Relaxed crystal structures

TaVGe2 (Cmcm), relaxed in r2SCAN:
{"group": "Cmcm", "cell": {"a": 3.167, "b": 4.93, "c": 16.186}, "sites": [["Ta", "4a", 0, 0, 0], ["V", "4c", 0, 0.0026, 0.25], ["Ge", "8f", 0, 0.3519, 0.6305]]}

TaVGe2 (Pbam), relaxed in r2SCAN:
{"group": "Pbam", "cell": {"a": 9.055, "b": 9.886, "c": 8.177}, "sites": [["Ta", "8i", 0.3289, 0.4517, 0.2444], ["Ta", "4g", 0.3377, 0.1831, 0], ["V", "8i", 0.0786, 0.2519, 0.2496], ["V", "4f", 0, 0.5, 0.2437], ["Ge", "8i", 0.3248, 0.1805, 0.3384], ["Ge", "4g", 0.1377, 0.4013, 0], ["Ge", "4h", 0.1331, 0.4098, 0.5], ["Ge", "4g", 0.0441, 0.1188, 0], ["Ge", "4h", 0.0229, 0.1237, 0.5]]}

TaVGe2 (P21/m), relaxed in r2SCAN:
{"group": "P2_1/m", "cell": {"a": 6.148, "b": 3.248, "c": 6.722, "beta": 90.34}, "sites": [["Ta", "2e", 0.0045, 0.25, 0.1804], ["V", "2e", 0.501, 0.25, 0.3175], ["Ge", "2e", 0.196, 0.25, 0.56], ["Ge", "2e", 0.6638, 0.25, 0.9424]]}

TaVGe2 (Pm), relaxed in r2SCAN:
{"group": "Pm", "cell": {"a": 6.468, "b": 3.574, "c": 55.087, "beta": 87.33}, "sites": [["V", "1a", 0.127, 0, 0.0085], ["Ge", "1a", 0.7402, 0, 0.0206], ["Ta", "1b", 0.4373, 0.5, 0.0245], ["Ta", "1b", 0.9279, 0.5, 0.0483], ["Ge", "1a", 0.2277, 0, 0.0523], ["V", "1a", 0.605, 0, 0.0643], ["V", "1b", 0.3339, 0.5, 0.0806], ["Ge", "1b", 0.7112, 0.5, 0.0927], ["Ta", "1a", 0.011, 0, 0.0966], ["Ta", "1a", 0.5018, 0, 0.1205], ["Ge", "1b", 0.1985, 0.5, 0.1244], ["V", "1b", 0.8117, 0.5, 0.1364], ["V", "1a", 0.0699, 0, 0.1527], ["Ge", "1a", 0.6828, 0, 0.1648], ["Ta", "1b", 0.3798, 0.5, 0.1687], ["Ta", "1b", 0.8712, 0.5, 0.1924], ["Ge", "1a", 0.1701, 0, 0.1966], ["V", "1a", 0.5475, 0, 0.2086], ["V", "1b", 0.2787, 0.5, 0.2248], ["Ge", "1b", 0.6558, 0.5, 0.2368], ["Ta", "1a", 0.9547, 0, 0.2413], ["Ta", "1a", 0.4459, 0, 0.2643], ["Ge", "1b", 0.144, 0.5, 0.2689], ["V", "1b", 0.7619, 0.5, 0.2802], ["V", "1a", 0.0216, 0, 0.2984], ["Ge", "1a", 0.6285, 0, 0.3073], ["Ta", "1b", 0.3268, 0.5, 0.3119], ["Ta", "1b", 0.8178, 0.5, 0.3359], ["Ge", "1a", 0.1271, 0, 0.3441], ["Ge", "1a", 0.5117, 0, 0.3546], ["Ge", "1b", 1.0049, 0.5, 0.38], ["Ge", "1b", 0.6226, 0.5, 0.3844], ["Ge", "1b", 0.0882, 0.5, 0.4229], ["Ge", "1b", 0.4584, 0.5, 0.4249], ["Ge", "1a", 0.9525, 0, 0.4474], ["Ge", "1a", 0.5814, 0, 0.4484], ["Ge", "1a", 0.065, 0, 0.4893], ["Ge", "1a", 0.4362, 0, 0.4897], ["V", "1b", 0.8689, 0.5, 0.9922], ["Ge", "1b", 0.2557, 0.5, 0.9801], ["Ta", "1a", 0.5587, 0, 0.9762], ["Ta", "1a", 0.0681, 0, 0.9524], ["Ge", "1b", 0.7682, 0.5, 0.9485], ["V", "1b", 0.3909, 0.5, 0.9364], ["V", "1a", 0.6621, 0, 0.9201], ["Ge", "1a", 0.2847, 0, 0.908], ["Ta", "1b", 0.9849, 0.5, 0.9041], ["Ta", "1b", 0.4941, 0.5, 0.8803], ["Ge", "1a", 0.7975, 0, 0.8763], ["V", "1a", 0.1844, 0, 0.8643], ["V", "1b", 0.9263, 0.5, 0.848], ["Ge", "1b", 0.3132, 0.5, 0.8359], ["Ta", "1a", 0.6162, 0, 0.832], ["Ta", "1a", 0.125, 0, 0.8082], ["Ge", "1b", 0.8257, 0.5, 0.8042], ["V", "1b", 0.4483, 0.5, 0.7921], ["V", "1a", 0.7176, 0, 0.7759], ["Ge", "1a", 0.3412, 0, 0.7638], ["Ta", "1b", 0.0417, 0.5, 0.7596], ["Ta", "1b", 0.5505, 0.5, 0.736], ["Ge", "1a", 0.8539, 0, 0.7322], ["V", "1a", 0.236, 0, 0.7203], ["V", "1b", 0.9697, 0.5, 0.7025], ["Ge", "1b", 0.3616, 0.5, 0.6926], ["Ta", "1a", 0.6703, 0, 0.6896], ["V", "1a", 0.1828, 0, 0.6654], ["Ge", "1b", 0.8799, 0.5, 0.657], ["Ge", "1b", 0.4959, 0.5, 0.6476], ["Ge", "1a", -0.0101, 0, 0.6234], ["Ge", "1a", 0.3769, 0, 0.6194], ["Ge", "1a", 0.9045, 0, 0.5803], ["Ge", "1a", 0.5331, 0, 0.5785], ["Ge", "1b", 0.0405, 0.5, 0.5557], ["Ge", "1b", 0.4119, 0.5, 0.5548], ["Ge", "1b", 0.9281, 0.5, 0.5139], ["Ge", "1b", 0.5571, 0.5, 0.5135]]}

TaVGe2 (Immm), relaxed in r2SCAN:
{"group": "Immm", "cell": {"a": 17.38, "b": 8.124, "c": 5.204}, "sites": [["Ta", "8n", 0.4075, 0.2512, 0], ["Ta", "4e", 0.1384, 0, 0], ["V", "8k", 0.25, 0.25, 0.25], ["V", "4g", 0, 0.249, 0], ["Ge", "8n", 0.1347, 0.3409, 0], ["Ge", "4e", 0.3014, 0, 0], ["Ge", "4f", 0.305, 0.5, 0], ["Ge", "4i", 0, 0, 0.2642], ["Ge", "4j", 0.5, 0, 0.2339]]}

TaVGe2 (Pnnm), relaxed in r2SCAN:
{"group": "Pnnm", "cell": {"a": 9.106, "b": 10.081, "c": 8.032}, "sites": [["Ta", "8h", 0.3314, 0.4537, 0.2589], ["Ta", "4g", 0.3374, 0.1863, 0], ["V", "8h", 0.0817, 0.2552, 0.2528], ["V", "4f", 0, 0.5, 0.2403], ["Ge", "8h", 0.3278, 0.1824, 0.3421], ["Ge", "4g", 0.1507, 0.4028, 0], ["Ge", "4g", 0.3712, 0.9156, 0], ["Ge", "4g", 0.0386, 0.1195, 0], ["Ge", "4g", 0.4604, 0.6147, 0]]}

TaVGe2 (Cmmm), relaxed in r2SCAN:
{"group": "Cmmm", "cell": {"a": 17.373, "b": 5.18, "c": 8.147}, "sites": [["Ta", "8o", 0.4052, 0, 0.2431], ["Ta", "4g", 0.137, 0, 0], ["V", "8m", 0.25, 0.25, 0.2473], ["V", "4k", 0, 0, 0.2519], ["Ge", "8o", 0.1349, 0, 0.339], ["Ge", "4g", 0.2997, 0, 0], ["Ge", "4h", 0.3, 0, 0.5], ["Ge", "4i", 0, 0.2628, 0], ["Ge", "4j", 0, 0.2692, 0.5]]}

TaVGe2 (Cmcm), relaxed in r2SCAN:
{"group": "Cmcm", "cell": {"a": 13.024, "b": 7.774, "c": 4.948}, "sites": [["Ta", "8g", 0.1134, 0.8596, 0.25], ["V", "8e", 0.3201, 0, 0], ["Ge", "8g", 0.3074, 0.7055, 0.25], ["Ge", "4c", 0, 0.5681, 0.25], ["Ge", "4c", 0, 0.1354, 0.25]]}

TaVGe2 (P21), relaxed in r2SCAN:
{"group": "P2_1", "cell": {"a": 4.981, "b": 5.007, "c": 4.985, "beta": 89.22}, "sites": [["Ta", "2a", 0.141, 0.135, 0.8892], ["V", "2a", 0.6395, 0.3591, 0.6162], ["Ge", "2a", 0.8368, 0.846, 0.5922], ["Ge", "2a", 0.3512, 0.651, 0.8942]]}

TaVGe2 (P21), no spin, relaxed in r2SCAN:
{"group": "P2_1", "cell": {"a": 5.003, "b": 5.008, "c": 14.871, "beta": 90.25}, "sites": [["Ta", "2a", 0.8639, 0.637, 0.039], ["Ta", "2a", 0.3631, 0.8502, 0.1348], ["Ta", "2a", 0.6392, 0.3538, 0.2105], ["V", "2a", 0.1428, 0.1282, 0.3022], ["V", "2a", 0.8557, 0.6177, 0.3763], ["V", "2a", 0.3523, 0.8656, 0.4648], ["Ge", "2a", 0.6516, 0.1479, 0.0335], ["Ge", "2a", 0.1509, 0.3363, 0.1415], ["Ge", "2a", 0.8519, 0.84, 0.2102], ["Ge", "2a", 0.3386, 0.6462, 0.3123], ["Ge", "2a", 0.6575, 0.1394, 0.3733], ["Ge", "2a", 0.1565, 0.3392, 0.4694]]}

TaVGe2 (R3), relaxed in r2SCAN:
{"group": "R3", "cell": {"a": 7.084, "c": 85.977}, "sites": [["Ta", "3a", 0, 0, 0.0144], ["Ta", "3a", 0, 0, 0.715], ["Ta", "3a", 0, 0, 0.4167], ["Ta", "3a", 0, 0, 0.1183], ["Ta", "3a", 0, 0, 0.8199], ["V", "3a", 0, 0, 0.5198], ["V", "3a", 0, 0, 0.2198], ["V", "3a", 0, 0, 0.9181], ["V", "3a", 0, 0, 0.6162], ["V", "3a", 0, 0, 0.3143], ["Ta", "9b", 0.3539, 0.4284, 0.029], ["Ta", "9b", 0.0198, 0.7629, 0.0639], ["Ta", "9b", 0.6863, 0.0958, 0.0987], ["Ta", "9b", 0.353, 0.4291, 0.1336], ["Ta", "9b", 0.0183, 0.7592, 0.1683], ["V", "9b", 0.6828, 0.0856, 0.2019], ["V", "9b", 0.3496, 0.4154, 0.2334], ["V", "9b", 0.0169, 0.749, 0.2653], ["V", "9b", 0.6845, 0.0824, 0.2971], ["V", "9b", 0.352, 0.422, 0.3292], ["Ge", "3a", 0, 0, 0.684], ["Ge", "3a", 0, 0, 0.3862], ["Ge", "3a", 0, 0, 0.0878], ["Ge", "3a", 0, 0, 0.7894], ["Ge", "3a", 0, 0, 0.4909], ["Ge", "3a", 0, 0, 0.1918], ["Ge", "3a", 0, 0, 0.8896], ["Ge", "3a", 0, 0, 0.5878], ["Ge", "3a", 0, 0, 0.2861], ["Ge", "3a", 0, 0, 0.9845], ["Ge", "9b", 0.2975, 0.8986, 0.0042], ["Ge", "9b", 0.9626, 0.2311, 0.0395], ["Ge", "9b", 0.6286, 0.5617, 0.0742], ["Ge", "9b", 0.2954, 0.8958, 0.1091], ["Ge", "9b", 0.9624, 0.2293, 0.144], ["Ge", "9b", 0.6267, 0.5638, 0.1793], ["Ge", "9b", 0.2953, 0.8981, 0.2108], ["Ge", "9b", 0.9624, 0.2377, 0.2428], ["Ge", "9b", 0.6291, 0.57, 0.2746], ["Ge", "9b", 0.2962, 0.9015, 0.3063]]}

TaVGe2 (P21/m), relaxed in r2SCAN:
{"group": "P2_1/m", "cell": {"a": 6.317, "b": 3.98, "c": 5.01, "beta": 90.38}, "sites": [["Ta", "2e", 0.1792, 0.25, 0.1405], ["V", "2e", 0.6803, 0.25, 0.3494], ["Ge", "2e", 0.0592, 0.25, 0.6494], ["Ge", "2e", 0.5403, 0.25, 0.8268]]}

TaVGe2 (P21), relaxed in r2SCAN:
{"group": "P2_1", "cell": {"a": 7.078, "b": 5.01, "c": 35.111, "beta": 90}, "sites": [["Ta", "2a", 0.875, 0.1381, 0.0031], ["Ta", "2a", 0.4858, 0.3574, 0.0251], ["Ta", "2a", 0.0141, 0.8574, 0.0795], ["Ta", "2a", 0.6248, 0.6383, 0.1015], ["Ta", "2a", 0.375, 0.1379, 0.1078], ["Ta", "2a", 0.9854, 0.3574, 0.1298], ["Ta", "2a", 0.5149, 0.858, 0.1838], ["Ta", "2a", 0.1244, 0.639, 0.2062], ["Ta", "2a", 0.874, 0.1388, 0.2123], ["Ta", "2a", 0.4835, 0.3581, 0.2344], ["V", "2a", 0.0106, 0.8689, 0.2835], ["V", "2a", 0.6216, 0.642, 0.3071], ["V", "2a", 0.3753, 0.1406, 0.3117], ["V", "2a", 0.9856, 0.3657, 0.3349], ["V", "2a", 0.5121, 0.8677, 0.3781], ["V", "2a", 0.1229, 0.6428, 0.4024], ["V", "2a", 0.8759, 0.1426, 0.4071], ["V", "2a", 0.486, 0.3665, 0.4307], ["V", "2a", 0.0132, 0.8665, 0.4738], ["V", "2a", 0.623, 0.6428, 0.4977], ["Ge", "2a", 0.7789, 0.6537, 0.0269], ["Ge", "2a", 0.3748, 0.8468, 0.0466], ["Ge", "2a", 0.1251, 0.3466, 0.058], ["Ge", "2a", 0.721, 0.1539, 0.0778], ["Ge", "2a", 0.2785, 0.6537, 0.1315], ["Ge", "2a", 0.8749, 0.8463, 0.1513], ["Ge", "2a", 0.6248, 0.3476, 0.1627], ["Ge", "2a", 0.2208, 0.1544, 0.1824], ["Ge", "2a", 0.7779, 0.6556, 0.2375], ["Ge", "2a", 0.3718, 0.8475, 0.2561], ["Ge", "2a", 0.1223, 0.3457, 0.2677], ["Ge", "2a", 0.7206, 0.154, 0.2874], ["Ge", "2a", 0.2761, 0.6533, 0.3322], ["Ge", "2a", 0.8741, 0.8454, 0.3511], ["Ge", "2a", 0.6249, 0.3476, 0.363], ["Ge", "2a", 0.2207, 0.1544, 0.3816], ["Ge", "2a", 0.7768, 0.6548, 0.4275], ["Ge", "2a", 0.3751, 0.8464, 0.4463], ["Ge", "2a", 0.1251, 0.3459, 0.4582], ["Ge", "2a", 0.7217, 0.1544, 0.4771]]}

TaVGe2 (Pbam), no spin, relaxed in r2SCAN:
{"group": "Pbam", "cell": {"a": 10.062, "b": 9.23, "c": 8.141}, "sites": [["V", "8i", 0.2591, 0.4357, 0.2659], ["V", "4g", 0.3128, 0.1697, 0], ["Ta", "8i", 0.0515, 0.1754, 0.2123], ["Ta", "4f", 0, 0.5, 0.2605], ["Ge", "8i", 0.3212, 0.1904, 0.3142], ["Ge", "4g", 0.1177, 0.3836, 0], ["Ge", "4h", 0.1001, 0.3384, 0.5], ["Ge", "4g", 0.1235, -0.0463, 0], ["Ge", "4h", 0.1189, 0.0445, 0.5]]}

TaVGe2 (C2/m), relaxed in r2SCAN:
{"group": "C2/m", "cell": {"a": 12.377, "b": 4.295, "c": 5.295, "beta": 103.81}, "sites": [["V", "2a", 0, 0, 0], ["V", "2c", 0, 0, 0.5], ["Ta", "4i", 0.2027, 0, 0.3496], ["Ge", "4i", 0.1861, 0, 0.8454], ["Ge", "4i", 0.4434, 0, 0.7143]]}

TaVGe2 (C2/c), relaxed in r2SCAN:
{"group": "C2/c", "cell": {"a": 9.112, "b": 9.256, "c": 12.318, "beta": 104.61}, "sites": [["Ta", "8f", 0.1823, 0.0854, 0.7803], ["Ta", "8f", 0.2448, 0.4352, 0.4676], ["V", "4c", 0.25, 0.25, 0], ["V", "4e", 0, 0.3872, 0.25], ["V", "8f", 0.0488, 0.1592, 0.1343], ["Ge", "8f", 0.0102, 0.1095, 0.9239], ["Ge", "8f", 0.0631, 0.4064, 0.0635], ["Ge", "8f", 0.1462, 0.3752, 0.808], ["Ge", "8f", 0.2121, 0.2017, 0.3377]]}

ZrCrGe2 (Pbam), no spin, relaxed in r2SCAN:
{"group": "Pbam", "cell": {"a": 9.274, "b": 10.009, "c": 8.17}, "sites": [["Zr", "8i", 0.328, 0.4514, 0.2459], ["Zr", "4g", 0.3337, 0.1799, 0], ["Cr", "8i", 0.0794, 0.2569, 0.2496], ["Cr", "4f", 0, 0.5, 0.2456], ["Ge", "8i", 0.3282, 0.1809, 0.3441], ["Ge", "4g", 0.1299, 0.3996, 0], ["Ge", "4h", 0.1216, 0.4063, 0.5], ["Ge", "4g", 0.0416, 0.1214, 0], ["Ge", "4h", 0.039, 0.1252, 0.5]]}

ZrCrGe2 (C2/c), no spin, relaxed in r2SCAN:
{"group": "C2/c", "cell": {"a": 9.293, "b": 9.358, "c": 12.543, "beta": 103.83}, "sites": [["Zr", "8f", 0.1816, 0.0874, 0.7785], ["Zr", "8f", 0.2418, 0.4288, 0.4688], ["Cr", "4c", 0.25, 0.25, 0], ["Cr", "4e", 0, 0.389, 0.25], ["Cr", "8f", 0.048, 0.1604, 0.1333], ["Ge", "8f", 0.015, 0.1088, 0.9317], ["Ge", "8f", 0.0647, 0.404, 0.0663], ["Ge", "8f", 0.1467, 0.3769, 0.8127], ["Ge", "8f", 0.1975, 0.2004, 0.3283]]}

TiMoGe2 (Pbam), no spin, relaxed in r2SCAN:
{"group": "Pbam", "cell": {"a": 9.227, "b": 10.098, "c": 8.256}, "sites": [["Ti", "8i", 0.3313, 0.4522, 0.2428], ["Ti", "4g", 0.3347, 0.1793, 0], ["Mo", "8i", 0.0767, 0.2482, 0.2493], ["Mo", "4f", 0, 0.5, 0.2394], ["Ge", "8i", 0.3218, 0.1782, 0.3427], ["Ge", "4g", 0.1519, 0.4021, 0], ["Ge", "4h", 0.1432, 0.4146, 0.5], ["Ge", "4g", 0.04, 0.116, 0], ["Ge", "4h", 0.0097, 0.1219, 0.5]]}

TiMoGe2 (C2/c), no spin, relaxed in r2SCAN:
{"group": "C2/c", "cell": {"a": 9.144, "b": 9.36, "c": 12.502, "beta": 104.82}, "sites": [["Ti", "8f", 0.1826, 0.0848, 0.78], ["Ti", "8f", 0.2453, 0.4329, 0.4679], ["Mo", "4c", 0.25, 0.25, 0], ["Mo", "4e", 0, 0.3921, 0.25], ["Mo", "8f", 0.0441, 0.1592, 0.1317], ["Ge", "8f", 0.0066, 0.1086, 0.9195], ["Ge", "8f", 0.0696, 0.4178, 0.067], ["Ge", "8f", 0.1519, 0.3762, 0.811], ["Ge", "8f", 0.2228, 0.2036, 0.34]]}
